Relaxed structures from a DFT study of the reaction SiH2Cl* → SiH2* + Cl* (decomposition of an adsorbed fragment; the group's Cl moves to a surface Si atom that is three or more bonds from its site, and its Si atom bonds to a surface Si atom that is two bonds from its site) at the two atoms of one dimer (Si-SiH2Cl and Si-Cl) on otherwise clean Si(001)-2×1, with one P atom in the nearest like top site that isn't bonded to the site

They can include metastable forms and reference structures, such as a clean host or a free molecule. Learned potentials proposed many of the starting structures, and made any amorphous part.

A slab (Cl2H34PSi112, net moment 1 μB), relaxed in r2SCAN+rVV10 with the first 64 atoms held:
149
Lattice="15.3748 0 0 0 15.3748 0 0 0 25" pbc="T T F"
H 1.922 0.789 6
H 5.766 0.789 6
H 9.609 0.789 6
H 13.453 0.789 6
H 1.922 3.055 6
H 5.766 3.055 6
H 9.609 3.055 6
H 13.453 3.055 6
H 1.922 4.633 6
H 5.766 4.633 6
H 9.609 4.633 6
H 13.453 4.633 6
H 1.922 6.899 6
H 5.766 6.899 6
H 9.609 6.899 6
H 13.453 6.899 6
H 1.922 8.476 6
H 5.766 8.476 6
H 9.609 8.476 6
H 13.453 8.476 6
H 1.922 10.742 6
H 5.766 10.742 6
H 9.609 10.742 6
H 13.453 10.742 6
H 1.922 12.32 6
H 5.766 12.32 6
H 9.609 12.32 6
H 13.453 12.32 6
H 1.922 14.586 6
H 5.766 14.586 6
H 9.609 14.586 6
H 13.453 14.586 6
Si 1.922 1.922 6.968
Si 5.766 1.922 6.968
Si 9.609 1.922 6.968
Si 13.453 1.922 6.968
Si 1.922 5.766 6.968
Si 5.766 5.766 6.968
Si 9.609 5.766 6.968
Si 13.453 5.766 6.968
Si 1.922 9.609 6.968
Si 5.766 9.609 6.968
Si 9.609 9.609 6.968
Si 13.453 9.609 6.968
Si 1.922 13.453 6.968
Si 5.766 13.453 6.968
Si 9.609 13.453 6.968
Si 13.453 13.453 6.968
Si 0 1.922 8.327
Si 3.844 1.922 8.327
Si 7.687 1.922 8.327
Si 11.531 1.922 8.327
Si 0 5.766 8.327
Si 3.844 5.766 8.327
Si 7.687 5.766 8.327
Si 11.531 5.766 8.327
Si 0 9.609 8.327
Si 3.844 9.609 8.327
Si 7.687 9.609 8.327
Si 11.531 9.609 8.327
Si 0 13.453 8.327
Si 3.844 13.453 8.327
Si 7.687 13.453 8.327
Si 11.531 13.453 8.327
Si 3.908 0.001 9.684
Si 7.671 -0.001 9.684
Si 11.591 0 9.687
Si 15.352 0.002 9.692
Si 3.859 3.844 9.683
Si 7.635 3.846 9.683
Si 11.559 3.843 9.677
Si 15.316 3.842 9.68
Si 3.905 7.686 9.683
Si 7.656 7.688 9.675
Si 11.586 7.686 9.682
Si 15.355 7.686 9.687
Si 3.865 11.531 9.687
Si 7.631 11.529 9.687
Si 11.547 11.532 9.686
Si 15.316 11.533 9.679
Si 1.952 0.002 10.942
Si 1.892 3.845 10.942
Si 9.599 3.849 10.933
Si 1.951 7.688 10.943
Si 9.62 7.688 10.924
Si 1.894 11.532 10.941
Si 9.635 15.363 10.946
Si 9.585 11.524 10.956
Si 5.797 0.002 11.144
Si 5.74 3.847 11.131
Si 13.432 3.835 11.136
Si 5.789 7.684 11.146
Si 13.472 7.683 11.142
Si 5.744 11.528 11.147
Si 13.43 11.541 11.133
Si 13.472 0.006 11.158
Si 9.643 1.922 12.241
Si 9.607 5.774 12.237
Si 1.922 1.923 12.27
Si 1.922 5.766 12.27
Si 1.922 9.611 12.27
Si 9.576 9.591 12.256
Si 9.605 13.447 12.285
Si 1.922 13.454 12.267
Si 5.763 1.935 12.544
Si 13.458 5.752 12.542
Si 13.47 9.617 12.531
Si 13.438 1.932 12.572
Si 5.768 5.753 12.553
Si 5.77 9.605 12.556
Si 5.767 13.455 12.554
Si 13.45 13.452 12.56
Si 7.827 2.044 13.74
Si 11.404 5.766 13.749
Si 11.425 9.581 13.743
Si 3.74 1.819 13.806
Si 11.387 1.862 13.808
Si 0.105 2.032 13.808
Si 0.106 5.652 13.806
Si 7.832 5.7 13.754
Si 3.738 5.872 13.806
Si 3.739 9.502 13.804
Si 7.809 9.641 13.793
Si 0.109 9.721 13.806
Si 0.109 13.346 13.806
Si 7.791 13.364 13.816
Si 3.737 13.56 13.802
Si 11.422 13.561 13.822
Si 0.993 0.003 14.538
Si 2.853 3.846 14.544
Si 0.983 7.686 14.536
Si 2.857 11.531 14.539
Si 10.489 11.558 14.549
Si 8.689 0.021 14.567
Si 10.648 3.838 14.856
Si 8.363 7.661 14.983
Si 10.766 7.679 14.965
P 8.336 3.855 15.06
Si 10.907 0.022 15.229
Si 8.276 11.503 15.227
Si 3.219 0.001 15.26
Si 0.63 3.842 15.27
Si 3.206 7.688 15.26
Si 0.632 11.534 15.267
Cl 11.552 7.702 16.89
Si 7.617 7.782 17.197
H 6.143 7.959 17.227
H 8.268 8.908 17.906
Cl 8.076 6.038 18.195

A slab (Cl2H34PSi112, net moment 1 μB), relaxed in r2SCAN+rVV10 with the first 64 atoms held:
149
Lattice="15.3748 0 0 0 15.3748 0 0 0 25" pbc="T T F"
H 1.922 0.789 6
H 5.766 0.789 6
H 9.609 0.789 6
H 13.453 0.789 6
H 1.922 3.055 6
H 5.766 3.055 6
H 9.609 3.055 6
H 13.453 3.055 6
H 1.922 4.633 6
H 5.766 4.633 6
H 9.609 4.633 6
H 13.453 4.633 6
H 1.922 6.899 6
H 5.766 6.899 6
H 9.609 6.899 6
H 13.453 6.899 6
H 1.922 8.476 6
H 5.766 8.476 6
H 9.609 8.476 6
H 13.453 8.476 6
H 1.922 10.742 6
H 5.766 10.742 6
H 9.609 10.742 6
H 13.453 10.742 6
H 1.922 12.32 6
H 5.766 12.32 6
H 9.609 12.32 6
H 13.453 12.32 6
H 1.922 14.586 6
H 5.766 14.586 6
H 9.609 14.586 6
H 13.453 14.586 6
Si 1.922 1.922 6.968
Si 5.766 1.922 6.968
Si 9.609 1.922 6.968
Si 13.453 1.922 6.968
Si 1.922 5.766 6.968
Si 5.766 5.766 6.968
Si 9.609 5.766 6.968
Si 13.453 5.766 6.968
Si 1.922 9.609 6.968
Si 5.766 9.609 6.968
Si 9.609 9.609 6.968
Si 13.453 9.609 6.968
Si 1.922 13.453 6.968
Si 5.766 13.453 6.968
Si 9.609 13.453 6.968
Si 13.453 13.453 6.968
Si 0 1.922 8.327
Si 3.844 1.922 8.327
Si 7.687 1.922 8.327
Si 11.531 1.922 8.327
Si 0 5.766 8.327
Si 3.844 5.766 8.327
Si 7.687 5.766 8.327
Si 11.531 5.766 8.327
Si 0 9.609 8.327
Si 3.844 9.609 8.327
Si 7.687 9.609 8.327
Si 11.531 9.609 8.327
Si 0 13.453 8.327
Si 3.844 13.453 8.327
Si 7.687 13.453 8.327
Si 11.531 13.453 8.327
Si 3.869 0.002 9.692
Si 7.629 0 9.686
Si 15.314 -0.001 9.683
Si 3.9 3.842 9.675
Si 7.666 3.844 9.68
Si 11.592 3.846 9.677
Si 15.358 3.843 9.686
Si 3.866 7.685 9.69
Si 7.63 7.687 9.68
Si 11.558 7.689 9.679
Si 15.315 7.688 9.682
Si 3.902 11.533 9.679
Si 7.671 11.532 9.686
Si 11.586 11.53 9.689
Si 15.352 11.531 9.688
Si 11.547 15.372 9.686
Si 1.894 0.001 10.941
Si 1.952 3.844 10.943
Si 9.636 3.852 10.929
Si 1.894 7.687 10.943
Si 9.591 7.692 10.928
Si 1.949 11.532 10.94
Si 9.583 15.369 10.948
Si 9.631 11.529 10.959
Si 5.781 3.837 11.127
Si 13.476 3.845 11.136
Si 5.75 7.676 11.147
Si 13.43 7.691 11.142
Si 5.788 11.54 11.133
Si 13.474 11.529 11.149
Si 13.425 15.37 11.141
Si 5.75 0.01 11.157
Si 9.589 1.931 12.238
Si 9.611 5.774 12.235
Si 1.926 1.921 12.271
Si 1.923 5.766 12.272
Si 1.918 9.61 12.268
Si 9.635 9.598 12.262
Si 1.921 13.453 12.267
Si 9.605 13.453 12.29
Si 13.462 1.923 12.541
Si 5.767 5.74 12.55
Si 13.456 5.761 12.544
Si 5.747 9.615 12.529
Si 5.782 1.941 12.568
Si 13.444 9.608 12.562
Si 5.765 13.455 12.556
Si 13.448 13.453 12.56
Si 7.833 5.679 13.743
Si 7.783 9.557 13.748
Si 0.109 1.812 13.806
Si 7.847 1.948 13.778
Si 3.743 2.033 13.808
Si 11.412 1.953 13.759
Si 3.74 5.651 13.807
Si 11.402 5.768 13.753
Si 0.105 5.872 13.806
Si 0.103 9.5 13.805
Si 3.733 9.72 13.802
Si 11.403 9.67 13.803
Si 3.735 13.347 13.803
Si 11.422 13.34 13.827
Si 0.107 13.558 13.805
Si 7.783 13.585 13.827
Si 2.857 0.004 14.539
Si 0.988 3.843 14.541
Si 2.859 7.685 14.535
Si 0.992 11.528 14.54
Si 8.706 11.559 14.555
Si 10.496 15.347 14.554
Si 10.608 3.857 14.885
P 8.302 3.835 15.045
Si 8.407 7.63 14.977
Si 10.815 7.7 14.959
Si 8.28 0.08 15.215
Si 10.92 11.504 15.244
Si 3.209 3.842 15.268
Si 0.636 7.687 15.261
Si 3.218 11.533 15.266
Si 0.631 15.372 15.264
Cl 11.548 7.67 16.903
Si 7.525 7.827 17.129
H 6.043 7.904 17.054
H 8.04 9.058 17.778
Cl 8.03 6.203 18.282

A slab (Cl2H37PSi112), relaxed in r2SCAN+rVV10 with the first 64 atoms held:
152
Lattice="15.3748 0 0 0 15.3748 0 0 0 25" pbc="T T F"
H 1.922 0.789 6
H 5.766 0.789 6
H 9.609 0.789 6
H 13.453 0.789 6
H 1.922 3.055 6
H 5.766 3.055 6
H 9.609 3.055 6
H 13.453 3.055 6
H 1.922 4.633 6
H 5.766 4.633 6
H 9.609 4.633 6
H 13.453 4.633 6
H 1.922 6.899 6
H 5.766 6.899 6
H 9.609 6.899 6
H 13.453 6.899 6
H 1.922 8.476 6
H 5.766 8.476 6
H 9.609 8.476 6
H 13.453 8.476 6
H 1.922 10.742 6
H 5.766 10.742 6
H 9.609 10.742 6
H 13.453 10.742 6
H 1.922 12.32 6
H 5.766 12.32 6
H 9.609 12.32 6
H 13.453 12.32 6
H 1.922 14.586 6
H 5.766 14.586 6
H 9.609 14.586 6
H 13.453 14.586 6
Si 1.922 1.922 6.968
Si 5.766 1.922 6.968
Si 9.609 1.922 6.968
Si 13.453 1.922 6.968
Si 1.922 5.766 6.968
Si 5.766 5.766 6.968
Si 9.609 5.766 6.968
Si 13.453 5.766 6.968
Si 1.922 9.609 6.968
Si 5.766 9.609 6.968
Si 9.609 9.609 6.968
Si 13.453 9.609 6.968
Si 1.922 13.453 6.968
Si 5.766 13.453 6.968
Si 9.609 13.453 6.968
Si 13.453 13.453 6.968
Si 0 1.922 8.327
Si 3.844 1.922 8.327
Si 7.687 1.922 8.327
Si 11.531 1.922 8.327
Si 0 5.766 8.327
Si 3.844 5.766 8.327
Si 7.687 5.766 8.327
Si 11.531 5.766 8.327
Si 0 9.609 8.327
Si 3.844 9.609 8.327
Si 7.687 9.609 8.327
Si 11.531 9.609 8.327
Si 0 13.453 8.327
Si 3.844 13.453 8.327
Si 7.687 13.453 8.327
Si 11.531 13.453 8.327
Si 3.875 -0.001 9.704
Si 15.31 0 9.684
Si 3.89 3.846 9.688
Si 7.653 3.847 9.684
Si 15.347 3.843 9.691
Si 11.562 3.851 9.691
Si 3.879 7.678 9.675
Si 7.642 7.684 9.68
Si 11.581 7.675 9.661
Si 15.333 7.684 9.673
Si 3.89 11.538 9.676
Si 7.662 11.535 9.675
Si 11.597 11.544 9.666
Si 15.364 11.534 9.686
Si 7.637 15.371 9.703
Si 11.528 15.366 9.707
Si 1.89 0 10.942
Si 1.914 7.685 10.927
Si 9.625 7.664 10.9
Si 9.64 11.567 10.907
Si 1.935 3.846 10.958
Si 9.602 3.878 10.963
Si 1.948 11.524 10.96
Si 9.571 15.348 11.012
Si 13.42 0 11.146
Si 5.778 3.846 11.144
Si 13.455 3.841 11.137
Si 5.754 7.661 11.133
Si 13.451 7.677 11.12
Si 13.478 11.543 11.125
Si 5.774 11.55 11.117
Si 5.761 0 11.182
Si 9.706 9.612 12.117
Si 1.913 1.916 12.281
Si 9.574 1.945 12.26
Si 1.94 5.779 12.263
Si 9.567 5.808 12.296
Si 1.975 9.59 12.266
Si 9.546 13.407 12.349
Si 1.913 13.456 12.277
Si 13.42 5.761 12.541
Si 5.744 9.613 12.469
Si 13.478 9.609 12.5
Si 5.775 1.944 12.579
Si 13.443 1.927 12.556
Si 5.767 5.749 12.578
Si 5.775 13.436 12.588
Si 13.451 13.451 12.558
Si 7.862 9.59 13.475
Si 0.121 9.571 13.749
Si 11.441 9.613 13.697
Si 0.095 1.803 13.821
Si 3.733 2.024 13.816
Si 7.832 1.98 13.809
Si 11.386 1.978 13.777
Si 3.718 5.692 13.791
Si 0.091 5.806 13.761
Si 11.372 5.773 13.785
Si 3.759 9.666 13.798
Si 3.732 13.349 13.809
Si 11.417 13.379 13.813
Si 0.102 13.569 13.823
Si 7.798 5.756 13.859
Si 7.768 13.417 13.931
Si 1.023 3.813 14.54
Si 1.048 11.562 14.536
Si 2.843 15.373 14.553
Si 10.474 15.366 14.567
Si 3.189 7.678 14.948
Si 10.769 7.737 14.929
Si 10.611 3.872 14.974
Si 0.78 7.69 15.003
Si 8.369 7.844 14.982
Si 8.374 11.314 14.999
Si 10.768 11.447 14.996
Si 8.274 0.042 15.147
P 8.287 3.862 15.097
Si 3.23 3.859 15.243
Si 3.259 11.511 15.238
Si 0.614 -0.001 15.288
H 11.099 3.852 16.38
H 0.247 7.697 16.394
H 6.154 9.593 16.417
H 11.334 11.411 16.375
Si 7.642 9.574 16.5
Cl 3.887 7.63 16.908
Cl 11.568 7.793 16.856
H 8.043 9.558 17.935

A slab (Cl2H34PSi112, net moment 1 μB), relaxed in r2SCAN+rVV10 with the first 64 atoms held:
149
Lattice="15.3748 0 0 0 15.3748 0 0 0 25" pbc="T T F"
H 1.922 0.789 6
H 5.766 0.789 6
H 9.609 0.789 6
H 13.453 0.789 6
H 1.922 3.055 6
H 5.766 3.055 6
H 9.609 3.055 6
H 13.453 3.055 6
H 1.922 4.633 6
H 5.766 4.633 6
H 9.609 4.633 6
H 13.453 4.633 6
H 1.922 6.899 6
H 5.766 6.899 6
H 9.609 6.899 6
H 13.453 6.899 6
H 1.922 8.476 6
H 5.766 8.476 6
H 9.609 8.476 6
H 13.453 8.476 6
H 1.922 10.742 6
H 5.766 10.742 6
H 9.609 10.742 6
H 13.453 10.742 6
H 1.922 12.32 6
H 5.766 12.32 6
H 9.609 12.32 6
H 13.453 12.32 6
H 1.922 14.586 6
H 5.766 14.586 6
H 9.609 14.586 6
H 13.453 14.586 6
Si 1.922 1.922 6.968
Si 5.766 1.922 6.968
Si 9.609 1.922 6.968
Si 13.453 1.922 6.968
Si 1.922 5.766 6.968
Si 5.766 5.766 6.968
Si 9.609 5.766 6.968
Si 13.453 5.766 6.968
Si 1.922 9.609 6.968
Si 5.766 9.609 6.968
Si 9.609 9.609 6.968
Si 13.453 9.609 6.968
Si 1.922 13.453 6.968
Si 5.766 13.453 6.968
Si 9.609 13.453 6.968
Si 13.453 13.453 6.968
Si 0 1.922 8.327
Si 3.844 1.922 8.327
Si 7.687 1.922 8.327
Si 11.531 1.922 8.327
Si 0 5.766 8.327
Si 3.844 5.766 8.327
Si 7.687 5.766 8.327
Si 11.531 5.766 8.327
Si 0 9.609 8.327
Si 3.844 9.609 8.327
Si 7.687 9.609 8.327
Si 11.531 9.609 8.327
Si 0 13.453 8.327
Si 3.844 13.453 8.327
Si 7.687 13.453 8.327
Si 11.531 13.453 8.327
Si 3.878 0 9.704
Si 15.311 0 9.685
Si 3.893 3.847 9.679
Si 7.654 3.849 9.681
Si 15.345 3.845 9.69
Si 11.565 3.852 9.695
Si 3.866 7.677 9.682
Si 7.638 7.683 9.677
Si 11.583 7.675 9.66
Si 15.33 7.683 9.675
Si 3.893 11.537 9.667
Si 7.666 11.535 9.676
Si 11.595 11.544 9.674
Si 15.358 11.534 9.684
Si 7.644 15.37 9.704
Si 11.53 15.366 9.707
Si 1.894 0.003 10.942
Si 1.941 3.844 10.943
Si 1.902 7.686 10.944
Si 9.622 7.658 10.892
Si 1.951 11.532 10.94
Si 9.638 11.571 10.92
Si 9.599 3.872 10.962
Si 9.577 15.339 11.016
Si 13.422 0.001 11.147
Si 13.459 3.848 11.147
Si 5.776 3.852 11.135
Si 5.746 7.66 11.132
Si 13.45 7.676 11.124
Si 5.772 11.547 11.108
Si 13.48 11.538 11.136
Si 5.767 0 11.182
Si 9.704 9.604 12.111
Si 1.914 1.923 12.273
Si 9.591 1.936 12.254
Si 1.914 5.765 12.273
Si 9.574 5.804 12.292
Si 1.942 9.611 12.269
Si 1.915 13.454 12.265
Si 9.564 13.405 12.375
Si 5.742 9.61 12.465
Si 13.499 9.602 12.512
Si 13.441 1.929 12.557
Si 5.762 1.956 12.568
Si 5.769 5.751 12.58
Si 13.443 5.768 12.556
Si 5.761 13.428 12.579
Si 13.453 13.451 12.56
Si 7.86 9.577 13.472
Si 11.451 9.604 13.684
Si 0.097 1.817 13.809
Si 11.381 1.946 13.767
Si 3.727 2.041 13.814
Si 7.821 2.042 13.78
Si 3.729 5.65 13.808
Si 11.384 5.789 13.779
Si 0.098 5.876 13.812
Si 0.125 9.498 13.799
Si 3.764 9.717 13.801
Si 3.723 13.34 13.802
Si 11.429 13.414 13.834
Si 0.108 13.559 13.807
Si 7.807 5.758 13.857
Si 7.747 13.35 13.921
Si 2.853 0.003 14.537
Si 0.977 3.846 14.549
Si 2.865 7.69 14.531
Si 0.996 11.528 14.538
Si 8.419 0.03 14.878
Si 10.715 0.003 14.871
Si 10.648 3.867 14.938
Si 10.776 7.744 14.936
Si 10.783 11.452 14.936
Si 8.378 7.838 14.98
Si 8.397 11.284 15.008
P 8.316 3.874 15.101
Si 0.631 0.001 15.26
Si 3.199 3.847 15.28
Si 0.642 7.691 15.266
Si 3.221 11.526 15.265
H 6.159 9.565 16.436
Si 7.65 9.551 16.509
Cl 11.356 3.843 16.888
Cl 11.559 7.825 16.861
H 8.055 9.535 17.942

A slab (Cl2H34PSi112, net moment 1 μB), relaxed in r2SCAN+rVV10 with the first 64 atoms held:
149
Lattice="15.3748 0 0 0 15.3748 0 0 0 25" pbc="T T F"
H 1.922 0.789 6
H 5.766 0.789 6
H 9.609 0.789 6
H 13.453 0.789 6
H 1.922 3.055 6
H 5.766 3.055 6
H 9.609 3.055 6
H 13.453 3.055 6
H 1.922 4.633 6
H 5.766 4.633 6
H 9.609 4.633 6
H 13.453 4.633 6
H 1.922 6.899 6
H 5.766 6.899 6
H 9.609 6.899 6
H 13.453 6.899 6
H 1.922 8.476 6
H 5.766 8.476 6
H 9.609 8.476 6
H 13.453 8.476 6
H 1.922 10.742 6
H 5.766 10.742 6
H 9.609 10.742 6
H 13.453 10.742 6
H 1.922 12.32 6
H 5.766 12.32 6
H 9.609 12.32 6
H 13.453 12.32 6
H 1.922 14.586 6
H 5.766 14.586 6
H 9.609 14.586 6
H 13.453 14.586 6
Si 1.922 1.922 6.968
Si 5.766 1.922 6.968
Si 9.609 1.922 6.968
Si 13.453 1.922 6.968
Si 1.922 5.766 6.968
Si 5.766 5.766 6.968
Si 9.609 5.766 6.968
Si 13.453 5.766 6.968
Si 1.922 9.609 6.968
Si 5.766 9.609 6.968
Si 9.609 9.609 6.968
Si 13.453 9.609 6.968
Si 1.922 13.453 6.968
Si 5.766 13.453 6.968
Si 9.609 13.453 6.968
Si 13.453 13.453 6.968
Si 0 1.922 8.327
Si 3.844 1.922 8.327
Si 7.687 1.922 8.327
Si 11.531 1.922 8.327
Si 0 5.766 8.327
Si 3.844 5.766 8.327
Si 7.687 5.766 8.327
Si 11.531 5.766 8.327
Si 0 9.609 8.327
Si 3.844 9.609 8.327
Si 7.687 9.609 8.327
Si 11.531 9.609 8.327
Si 0 13.453 8.327
Si 3.844 13.453 8.327
Si 7.687 13.453 8.327
Si 11.531 13.453 8.327
Si 3.879 -0.001 9.703
Si 15.312 0 9.685
Si 3.888 3.848 9.685
Si 7.657 3.847 9.683
Si 11.558 3.85 9.694
Si 15.346 3.844 9.691
Si 3.872 7.678 9.678
Si 7.636 7.684 9.675
Si 11.579 7.675 9.659
Si 15.336 7.684 9.672
Si 3.888 11.536 9.673
Si 7.663 11.535 9.673
Si 11.591 11.546 9.67
Si 15.362 11.534 9.686
Si 7.647 15.371 9.705
Si 11.531 15.366 9.709
Si 1.895 0 10.94
Si 1.909 7.685 10.938
Si 9.619 7.661 10.891
Si 9.634 11.571 10.915
Si 1.935 3.847 10.957
Si 9.599 3.869 10.973
Si 1.947 11.524 10.959
Si 9.579 15.344 11.022
Si 13.453 3.837 11.138
Si 5.777 3.852 11.134
Si 5.75 7.663 11.132
Si 13.453 7.677 11.112
Si 5.772 11.545 11.108
Si 13.476 11.548 11.124
Si 5.768 -0.001 11.179
Si 13.425 0.002 11.15
Si 9.703 9.607 12.109
Si 1.919 1.916 12.277
Si 9.597 1.936 12.276
Si 1.945 5.777 12.273
Si 9.566 5.808 12.292
Si 1.979 9.592 12.277
Si 1.919 13.457 12.274
Si 9.566 13.405 12.367
Si 13.421 5.764 12.531
Si 5.745 9.614 12.468
Si 13.477 9.609 12.488
Si 13.447 1.929 12.565
Si 5.766 1.952 12.565
Si 5.769 5.75 12.576
Si 5.767 13.428 12.577
Si 13.457 13.452 12.562
Si 7.863 9.581 13.472
Si 11.446 9.611 13.683
Si 0.104 1.805 13.816
Si 11.398 1.947 13.795
Si 3.735 2.031 13.814
Si 7.816 2.043 13.786
Si 3.728 5.689 13.796
Si 0.078 5.801 13.768
Si 11.381 5.792 13.772
Si 0.106 9.578 13.754
Si 3.767 9.672 13.802
Si 3.733 13.344 13.808
Si 11.43 13.414 13.824
Si 0.11 13.572 13.818
Si 7.799 5.768 13.857
Si 7.753 13.349 13.916
Si 2.861 -0.001 14.549
Si 1.026 3.815 14.54
Si 1.043 11.562 14.536
Si 8.43 0.028 14.866
Si 10.633 3.876 14.908
Si 0.805 7.691 14.944
Si 3.207 7.679 14.944
Si 10.776 7.745 14.929
Si 10.793 11.458 14.941
Si 10.728 15.371 14.877
Si 8.376 7.844 14.982
Si 8.41 11.289 15.006
P 8.317 3.881 15.098
Si 3.234 3.86 15.248
Si 3.255 11.511 15.242
Si 0.634 0.002 15.278
H 6.165 9.602 16.416
Si 7.652 9.566 16.507
Cl 3.903 7.634 16.904
Cl 11.572 7.802 16.855
H 8.05 9.548 17.942

A slab (Cl2H34PSi112, net moment 1 μB), relaxed in r2SCAN+rVV10 with the first 64 atoms held:
149
Lattice="15.3748 0 0 0 15.3748 0 0 0 25" pbc="T T F"
H 1.922 0.789 6
H 5.766 0.789 6
H 9.609 0.789 6
H 13.453 0.789 6
H 1.922 3.055 6
H 5.766 3.055 6
H 9.609 3.055 6
H 13.453 3.055 6
H 1.922 4.633 6
H 5.766 4.633 6
H 9.609 4.633 6
H 13.453 4.633 6
H 1.922 6.899 6
H 5.766 6.899 6
H 9.609 6.899 6
H 13.453 6.899 6
H 1.922 8.476 6
H 5.766 8.476 6
H 9.609 8.476 6
H 13.453 8.476 6
H 1.922 10.742 6
H 5.766 10.742 6
H 9.609 10.742 6
H 13.453 10.742 6
H 1.922 12.32 6
H 5.766 12.32 6
H 9.609 12.32 6
H 13.453 12.32 6
H 1.922 14.586 6
H 5.766 14.586 6
H 9.609 14.586 6
H 13.453 14.586 6
Si 1.922 1.922 6.968
Si 5.766 1.922 6.968
Si 9.609 1.922 6.968
Si 13.453 1.922 6.968
Si 1.922 5.766 6.968
Si 5.766 5.766 6.968
Si 9.609 5.766 6.968
Si 13.453 5.766 6.968
Si 1.922 9.609 6.968
Si 5.766 9.609 6.968
Si 9.609 9.609 6.968
Si 13.453 9.609 6.968
Si 1.922 13.453 6.968
Si 5.766 13.453 6.968
Si 9.609 13.453 6.968
Si 13.453 13.453 6.968
Si 0 1.922 8.327
Si 3.844 1.922 8.327
Si 7.687 1.922 8.327
Si 11.531 1.922 8.327
Si 0 5.766 8.327
Si 3.844 5.766 8.327
Si 7.687 5.766 8.327
Si 11.531 5.766 8.327
Si 0 9.609 8.327
Si 3.844 9.609 8.327
Si 7.687 9.609 8.327
Si 11.531 9.609 8.327
Si 0 13.453 8.327
Si 3.844 13.453 8.327
Si 7.687 13.453 8.327
Si 11.531 13.453 8.327
Si 15.315 0 9.684
Si 3.875 3.849 9.691
Si 7.654 3.847 9.684
Si 15.344 3.845 9.694
Si 11.559 3.85 9.696
Si 3.872 7.679 9.677
Si 7.639 7.685 9.673
Si 11.581 7.675 9.658
Si 15.34 7.684 9.674
Si 3.888 11.536 9.672
Si 7.662 11.535 9.675
Si 11.59 11.546 9.669
Si 15.362 11.535 9.686
Si 3.883 15.371 9.697
Si 7.651 15.369 9.703
Si 11.532 15.366 9.708
Si 1.913 7.687 10.942
Si 9.621 7.661 10.891
Si 9.634 11.571 10.916
Si 1.904 15.373 10.934
Si 1.924 3.856 10.975
Si 9.597 3.868 10.972
Si 1.949 11.527 10.958
Si 9.581 15.343 11.022
Si 13.426 0 11.148
Si 13.453 3.838 11.145
Si 5.769 3.852 11.133
Si 5.752 7.67 11.125
Si 13.454 7.678 11.113
Si 5.77 11.544 11.11
Si 13.475 11.548 11.122
Si 5.773 15.365 11.171
Si 9.702 9.607 12.11
Si 1.891 1.912 12.268
Si 9.597 1.936 12.276
Si 1.913 5.787 12.296
Si 9.565 5.808 12.291
Si 1.978 9.596 12.272
Si 1.918 13.459 12.275
Si 9.566 13.404 12.368
Si 13.418 5.77 12.538
Si 5.741 9.613 12.472
Si 13.476 9.611 12.486
Si 5.778 1.942 12.552
Si 13.445 1.922 12.566
Si 5.781 5.759 12.567
Si 5.765 13.427 12.58
Si 13.455 13.45 12.56
Si 7.861 9.582 13.472
Si 0.107 9.582 13.746
Si 11.446 9.611 13.684
Si 0.105 1.79 13.805
Si 11.396 1.946 13.794
Si 3.738 1.952 13.773
Si 7.818 2.038 13.787
Si 0.063 5.819 13.793
Si 3.741 5.765 13.779
Si 11.377 5.793 13.773
Si 3.759 9.678 13.804
Si 3.732 13.326 13.816
Si 11.429 13.412 13.824
Si 0.107 13.564 13.817
Si 7.802 5.77 13.859
Si 7.752 13.348 13.917
Si 1.044 11.558 14.533
Si 2.819 15.33 14.554
Si 0.827 3.821 14.692
Si 8.428 0.026 14.872
Si 10.628 3.875 14.905
Si 10.775 7.746 14.931
Si 10.792 11.457 14.942
Si 10.726 15.37 14.876
Si 3.095 3.853 14.974
Si 0.768 7.712 14.977
Si 3.171 7.711 14.965
Si 8.376 7.847 14.984
Si 8.408 11.289 15.007
P 8.311 3.88 15.097
Si 3.256 11.504 15.26
Si 0.602 15.366 15.284
H 6.166 9.602 16.433
Si 7.654 9.567 16.511
Cl 3.886 7.649 16.918
Cl 11.571 7.802 16.856
H 8.065 9.549 17.943
